Relaxed crystal structures

FeCu (Cmme), relaxed in r2SCAN:
{"group": "Cmme", "cell": {"a": 3.241, "b": 3.75, "c": 7.723}, "sites": [["Fe", "4g", 0, 0.25, 0.1257], ["Cu", "4g", 0, 0.25, 0.6225]]}

FePd (R-3m), relaxed in r2SCAN:
{"group": "R-3m", "cell": {"a": 2.758, "c": 25.143}, "sites": [["Fe", "6c", 0, 0, 0.3716], ["Pd", "6c", 0, 0, 0.1198]]}

FePd (C2/m), relaxed in r2SCAN:
{"group": "C2/m", "cell": {"a": 9.324, "b": 5.404, "c": 8.099, "beta": 126.16}, "sites": [["Fe", "2a", 0, 0, 0], ["Fe", "2b", 0, 0.5, 0], ["Fe", "4e", 0.25, 0.25, 0], ["Fe", "4i", 0.9923, 0, 0.3117], ["Pd", "4i", 0.4953, 0, 0.3192], ["Pd", "8j", 0.2515, 0.252, 0.3279]]}

FePd (C2/m), relaxed in r2SCAN:
{"group": "C2/m", "cell": {"a": 9.315, "b": 5.429, "c": 6.525, "beta": 89.52}, "sites": [["Fe", "4g", 0, 0.2475, 0], ["Fe", "4i", 0.2402, 0, 0.0012], ["Fe", "4i", 0.0913, 0, 0.3237], ["Pd", "4i", 0.588, 0, 0.3158], ["Pd", "8j", 0.3398, 0.252, 0.3271]]}

FePd (C2/m), relaxed in r2SCAN:
{"group": "C2/m", "cell": {"a": 4.714, "b": 8.062, "c": 8.828, "beta": 100.36}, "sites": [["Fe", "4i", 0.8681, 0, 0.1309], ["Fe", "8j", 0.6387, 0.3323, 0.3802], ["Pd", "4i", 0.6421, 0, 0.3772], ["Pd", "8j", 0.8637, 0.3319, 0.1302]]}

FePd (P-3m1), relaxed in r2SCAN:
{"group": "P-3m1", "cell": {"a": 5.391, "c": 6.535}, "sites": [["Fe", "1a", 0, 0, 0], ["Fe", "3e", 0.5, 0, 0], ["Fe", "2d", "1/3", "2/3", 0.3143], ["Pd", "6i", 0.8328, 0.1672, 0.3254]]}

FePd (P2/m), relaxed in r2SCAN:
{"group": "P2/m", "cell": {"a": 4.747, "b": 7.969, "c": 6.545, "beta": 91.61}, "sites": [["Fe", "1e", 0.5, 0.5, 0], ["Fe", "2i", 0, 0.3426, 0], ["Fe", "2j", 0.5, 0.1595, 0], ["Fe", "2m", 0.3229, 0, 0.3354], ["Fe", "2n", 0.8203, 0.5, 0.3374], ["Pd", "1a", 0, 0, 0], ["Pd", "4o", 0.3238, 0.3321, 0.322], ["Pd", "4o", 0.8222, 0.1701, 0.3267]]}

FePd (P2/m), relaxed in r2SCAN:
{"group": "P2/m", "cell": {"a": 4.697, "b": 5.374, "c": 6.534, "beta": 91.06}, "sites": [["Fe", "1a", 0, 0, 0], ["Fe", "1b", 0, 0.5, 0], ["Fe", "2j", 0.5, 0.2438, 0], ["Fe", "2m", 0.3169, 0, 0.3296], ["Pd", "2n", 0.3221, 0.5, 0.3202], ["Pd", "4o", 0.8224, 0.2462, 0.3255]]}
